Relaxed structures: P42/mnm RuO2(110) on I4/mcm CuAl2(101)

6 cells of RuO2(110) on 5 of CuAl2(101), with [001] along [010]; the film is strained by +1.1% and −3.7% in the plane and +1.6% along its normal. The learned potential PET-MAD placed the film on the substrate, for up to three pairs of terminations. DFT then relaxed up to 6 Å on each side of the interface, with the rest of the substrate held and the rest of the film rigid, and the same atoms of each slab alone.

The interface (70 Al, 35 Cu, 96 O and 48 Ru atoms), relaxed in r2SCAN+rVV10:
249
Lattice="-3.6867 4.721 0 -16.957 -9.442 0 0 0 38.4" pbc="T T F"
Al -19.685 -5.69 6.761
Al -14.819 -5.69 6.761
Al -13.64 -0.969 6.761
Al -8.774 -0.969 6.761
Al -3.907 -0.969 6.761
Cu -15.184 -8.076 6.956
Cu -14.004 -3.355 6.956
Cu -9.138 -3.355 6.956
Cu -7.959 1.366 6.956
Cu -3.093 1.366 6.956
Al -17.595 -7.466 7.333
Al -16.416 -2.745 7.333
Al -11.549 -2.745 7.333
Al -6.683 -2.745 7.333
Al -5.504 1.976 7.333
Al -17.671 -4.984 8.521
Al -12.805 -4.984 8.521
Al -11.625 -0.262 8.521
Al -6.759 -0.262 8.521
Al -1.893 -0.262 8.521
Cu -16.442 -9.078 8.877
Cu -15.263 -4.357 8.877
Cu -10.396 -4.357 8.877
Cu -9.217 0.364 8.877
Cu -4.351 0.364 8.877
Al -15.256 -6.88 9.236
Al -14.076 -2.159 9.236
Al -9.21 -2.159 9.236
Al -4.344 -2.159 9.236
Al -3.165 2.562 9.236
Al -17.746 -7.489 10.388
Al -16.566 -2.768 10.388
Al -11.7 -2.768 10.388
Al -6.834 -2.768 10.388
Al -5.655 1.953 10.388
Cu -16.489 -5.285 10.751
Cu -11.623 -5.285 10.751
Cu -10.444 -0.564 10.751
Cu -5.578 -0.564 10.751
Cu -4.398 4.157 10.751
Al -18.918 -4.609 11.075
Al -14.052 -4.609 11.075
Al -9.186 -4.609 11.075
Al -8.007 0.112 11.075
Al -3.141 0.112 11.075
Al -15.262 -6.909 12.261
Al -14.083 -2.188 12.261
Al -9.217 -2.188 12.261
Al -4.351 -2.188 12.261
Al -3.171 2.533 12.261
Cu -17.695 -6.218 12.601
Cu -12.829 -6.218 12.601
Cu -11.65 -1.498 12.601
Cu -6.784 -1.497 12.601
Cu -5.604 3.223 12.601
Al -16.436 -4.025 12.941
Al -11.569 -4.025 12.941
Al -10.39 0.696 12.941
Al -5.524 0.696 12.941
Al -0.658 0.696 12.941
Al -14.098 -4.639 14.109
Al -9.234 -4.649 14.103
Al -8.014 0.151 14.09
Al -18.947 -4.644 14.207
Al -3.164 0.127 14.157
Cu -7.998 -2.44 14.374
Cu -14.036 -7.246 14.521
Cu -12.854 -2.476 14.477
Cu -6.748 2.328 14.48
Cu -1.908 2.259 14.488
Al -16.405 -6.484 14.817
Al -15.268 -1.789 14.828
Al -10.416 -1.759 14.812
Al -5.501 -1.747 14.753
Al -4.284 3.009 14.855
Al -5.522 0.64 15.919
Al -10.398 0.698 15.933
Al -0.624 0.706 16.046
Al -16.434 -4.102 16.171
Al -11.569 -3.99 16.158
Cu -9.072 -3.34 16.278
Cu -14.03 -3.4 16.436
Al -7.663 -1.215 16.436
Cu -7.913 1.431 16.361
Al -13.793 -5.904 16.502
Cu -3.142 1.321 16.463
Al -12.641 -1.157 16.604
Cu -15.227 -8.171 16.699
Al -18.706 -6.036 16.659
Al -2.831 -1.207 16.664
Al -11.392 -6.265 17.694
Cu -9.144 0.066 17.827
Al -10.354 -1.913 17.86
Al -5.579 -1.957 18.024
Cu -10.055 -4.27 18.233
Cu -4.573 0.185 18.171
Cu -15.072 -4.899 18.284
Al -4.327 2.61 18.254
Cu -17.485 -4.875 18.361
Al -16.8 -7.455 18.639
Al -6.875 0.782 18.57
Al -12.633 -2.869 18.717
Al -7.623 -4.087 18.775
Al -13.664 -7.104 18.868
Al -2.383 -0.118 18.925
O -6.622 -2.631 19.347
O -15.6 -1.954 19.349
O -1.41 1.304 19.356
O -3.444 3.57 19.437
O -13.566 -4.176 19.481
O -8.171 -0.088 19.501
O -16.055 -8.05 20.323
O -12.924 -1.833 20.297
O -10.873 -0.211 20.424
Ru -10.884 -2.299 20.512
O -2.134 -1.003 20.519
O -14.11 -6.536 20.599
Ru -16.085 -5.98 20.638
Ru -9.218 -4.497 20.651
Ru -4.152 -0.609 20.746
Ru -5.835 1.641 20.671
O -7.798 2.158 20.707
O -18.018 -5.802 20.828
O -11.118 -4.216 20.849
Ru -17.794 -3.895 20.756
O -8.975 -2.566 20.825
Ru -12.59 -5.323 20.945
Ru -14.446 -2.955 20.938
O -6.042 -0.304 20.943
Ru -0.529 0.142 20.905
Ru -9.28 0.972 20.91
Ru -2.47 2.466 20.943
O -15.889 -4.092 21.041
Ru -7.513 -1.435 20.953
O -3.933 1.322 20.954
O -13.46 -4.097 22.142
O -6.608 -2.665 22.147
O -8.452 -0.233 22.146
O -1.46 1.31 22.143
O -3.377 3.684 22.146
O -11.633 -6.475 22.161
O -16.028 -6.176 22.713
O -9.122 -4.604 22.741
O -10.984 -2.194 22.693
O -17.904 -3.793 22.792
O -4.06 -0.65 22.762
O -5.924 1.749 22.75
Ru -15.096 -7.317 24
O -13.578 -6.129 24.032
Ru -16.929 -4.977 24.013
O -15.419 -3.773 24.038
Ru -10.05 -3.389 23.988
O -8.527 -2.213 24.034
Ru -11.881 -1.04 23.975
O -6.522 -0.653 24.04
O -1.636 -0.646 24.05
Ru -5.005 0.541 24.01
O -8.366 1.713 24.047
O -3.477 1.71 24.034
Ru -6.848 2.897 24.006
O -16.594 -8.528 24.062
O -18.436 -6.167 24.056
O -11.573 -4.565 24.056
Ru -13.495 -4.163 24.077
Ru -6.604 -2.616 24.067
O -13.412 -2.204 24.052
Ru -15.336 -1.805 24.075
Ru -8.445 -0.252 24.071
O -10.37 0.142 24.053
Ru -1.554 1.314 24.061
Ru -3.399 3.671 24.067
O -16.008 -6.15 25.309
O -9.126 -4.577 25.309
O -17.851 -3.79 25.309
O -10.97 -2.216 25.309
O -4.089 -0.643 25.309
O -5.932 1.718 25.309
O -13.489 -4.183 25.973
O -6.607 -2.609 25.973
O -15.332 -1.822 25.973
O -8.451 -0.249 25.973
O -1.569 1.325 25.973
O -3.413 3.686 25.973
O -16.077 -8.105 27.248
O -14.095 -6.557 27.245
O -17.92 -5.744 27.248
Ru -12.567 -5.363 27.225
O -15.938 -4.196 27.245
O -11.039 -4.17 27.248
Ru -14.41 -3.003 27.225
O -9.057 -2.623 27.245
O -12.883 -1.81 27.248
Ru -7.529 -1.429 27.225
O -2.175 -1.049 27.245
O -10.9 -0.262 27.245
O -6.001 -0.236 27.248
Ru -0.648 0.144 27.225
Ru -9.373 0.931 27.225
O -4.019 1.312 27.245
O -7.845 2.124 27.248
Ru -2.491 2.505 27.225
Ru -16.008 -6.15 27.269
Ru -9.127 -4.576 27.269
Ru -17.851 -3.79 27.269
Ru -10.97 -2.216 27.269
Ru -4.089 -0.642 27.269
Ru -5.932 1.718 27.269
O -13.485 -4.179 28.481
O -6.604 -2.606 28.481
O -15.329 -1.819 28.481
O -8.447 -0.245 28.481
O -1.566 1.329 28.481
O -3.409 3.689 28.481
O -16.009 -6.153 29.217
O -9.128 -4.579 29.217
O -17.853 -3.792 29.217
O -10.971 -2.219 29.217
O -4.09 -0.645 29.217
O -5.934 1.715 29.217
Ru -13.489 -4.183 30.348
Ru -6.608 -2.61 30.348
Ru -15.332 -1.823 30.348
Ru -8.451 -0.249 30.348
Ru -1.57 1.324 30.348
Ru -3.413 3.685 30.348
O -16.625 -8.533 30.509
Ru -15.088 -7.329 30.537
O -18.468 -6.172 30.509
O -13.546 -6.128 30.505
Ru -16.931 -4.969 30.537
O -11.587 -4.599 30.509
O -15.389 -3.767 30.505
Ru -10.05 -3.395 30.537
O -13.43 -2.238 30.509
O -8.508 -2.194 30.505
Ru -11.894 -1.034 30.537
O -6.549 -0.665 30.509
O -1.627 -0.62 30.505
O -10.351 0.167 30.505
Ru -5.012 0.539 30.537
O -8.392 1.696 30.509
O -3.47 1.74 30.505
Ru -6.856 2.9 30.537
O -16.006 -6.144 31.679
O -9.125 -4.571 31.679
O -17.85 -3.784 31.679
O -10.969 -2.21 31.679
O -4.087 -0.637 31.679
O -5.931 1.724 31.679

The strained slab of P42/mnm RuO2(110) alone (96 O and 48 Ru atoms), relaxed in r2SCAN+rVV10:
144
Lattice="-3.6867 4.721 0 -16.957 -9.442 0 0 0 25.6" pbc="T T F"
O -13.545 -4.264 6.682
O -6.664 -2.69 6.682
O -3.47 3.605 6.682
O -15.391 -1.904 6.928
O -8.509 -0.331 6.928
O -1.628 1.243 6.928
O -16.109 -8.189 8.032
O -14.18 -6.637 8.028
O -17.977 -5.801 8.032
Ru -12.667 -5.395 7.957
O -15.999 -4.304 8.03
O -11.096 -4.228 8.032
Ru -14.429 -3.135 7.959
O -9.118 -2.73 8.03
O -12.915 -1.895 8.032
Ru -7.548 -1.562 7.959
O -2.236 -1.157 8.03
O -10.986 -0.342 8.028
O -6.034 -0.321 8.032
Ru -0.666 0.012 7.959
Ru -9.473 0.9 7.957
O -4.105 1.231 8.028
O -7.901 2.067 8.033
Ru -2.591 2.473 7.957
Ru -16.077 -6.24 8.194
Ru -9.196 -4.666 8.194
Ru -17.899 -3.865 8.194
Ru -11.018 -2.291 8.194
Ru -4.136 -0.718 8.194
Ru -6.002 1.628 8.194
O -13.547 -4.266 9.343
O -6.666 -2.692 9.343
O -15.391 -1.905 9.281
O -8.51 -0.331 9.281
O -1.63 1.242 9.281
O -3.472 3.602 9.343
O -16.072 -6.237 10.044
O -9.191 -4.663 10.044
O -17.9 -3.866 10.044
O -11.019 -2.292 10.044
O -4.138 -0.718 10.044
O -5.996 1.631 10.044
Ru -15.389 -1.905 11.219
Ru -8.508 -0.331 11.219
Ru -1.627 1.243 11.219
O -16.669 -8.598 11.262
Ru -15.143 -7.412 11.306
O -18.508 -6.245 11.266
O -13.617 -6.226 11.264
Ru -16.987 -5.052 11.307
O -11.626 -4.671 11.266
Ru -13.546 -4.265 11.266
O -15.466 -3.859 11.267
Ru -10.105 -3.478 11.307
Ru -6.665 -2.691 11.266
O -13.475 -2.303 11.262
O -8.585 -2.285 11.267
Ru -11.948 -1.117 11.306
O -6.593 -0.73 11.261
O -1.704 -0.711 11.267
O -10.422 0.069 11.263
Ru -5.067 0.456 11.306
O -8.432 1.623 11.265
O -3.541 1.642 11.263
Ru -6.911 2.817 11.307
Ru -3.471 3.604 11.266
O -16.065 -6.232 12.55
O -9.184 -4.658 12.55
O -17.908 -3.872 12.55
O -11.027 -2.298 12.55
O -4.146 -0.724 12.55
O -5.989 1.636 12.55
O -13.546 -4.264 13.213
O -6.665 -2.691 13.213
O -15.389 -1.904 13.213
O -8.508 -0.33 13.213
O -1.627 1.244 13.213
O -3.47 3.604 13.213
O -16.134 -8.186 14.489
O -14.152 -6.638 14.486
Ru -16.065 -6.232 14.51
O -17.978 -5.826 14.489
Ru -12.624 -5.445 14.466
Ru -9.184 -4.658 14.51
O -15.995 -4.278 14.486
O -11.096 -4.252 14.489
Ru -17.909 -3.871 14.51
Ru -14.468 -3.084 14.466
O -9.114 -2.704 14.486
Ru -11.027 -2.298 14.51
O -12.94 -1.891 14.489
Ru -7.586 -1.511 14.466
O -2.233 -1.13 14.486
Ru -4.146 -0.724 14.51
O -10.957 -0.344 14.486
O -6.059 -0.318 14.489
Ru -0.705 0.063 14.466
Ru -9.43 0.85 14.466
O -4.076 1.23 14.486
Ru -5.989 1.637 14.51
O -7.902 2.043 14.489
Ru -2.549 2.423 14.466
O -13.543 -4.261 15.722
O -6.661 -2.687 15.722
O -15.386 -1.9 15.722
O -8.505 -0.327 15.722
O -1.623 1.247 15.722
O -3.467 3.607 15.722
O -16.066 -6.235 16.458
O -9.185 -4.661 16.458
O -17.91 -3.874 16.458
O -11.029 -2.3 16.458
O -4.147 -0.727 16.458
O -5.991 1.634 16.458
Ru -13.546 -4.265 17.589
Ru -6.665 -2.691 17.589
Ru -15.389 -1.904 17.589
Ru -8.508 -0.331 17.589
Ru -1.627 1.243 17.589
Ru -3.47 3.603 17.589
O -16.682 -8.614 17.75
O -18.525 -6.254 17.75
O -13.603 -6.209 17.746
O -11.644 -4.68 17.75
O -15.446 -3.849 17.746
O -13.487 -2.32 17.75
O -8.565 -2.275 17.746
O -6.606 -0.746 17.75
O -1.684 -0.702 17.746
O -10.409 0.085 17.746
O -8.449 1.614 17.75
O -3.527 1.659 17.746
Ru -15.145 -7.411 17.778
Ru -16.989 -5.05 17.778
Ru -10.107 -3.477 17.778
Ru -11.951 -1.116 17.778
Ru -5.07 0.458 17.778
Ru -6.913 2.818 17.778
O -16.064 -6.226 18.92
O -9.182 -4.652 18.92
O -17.907 -3.866 18.92
O -11.026 -2.292 18.92
O -4.144 -0.718 18.92
O -5.988 1.642 18.92
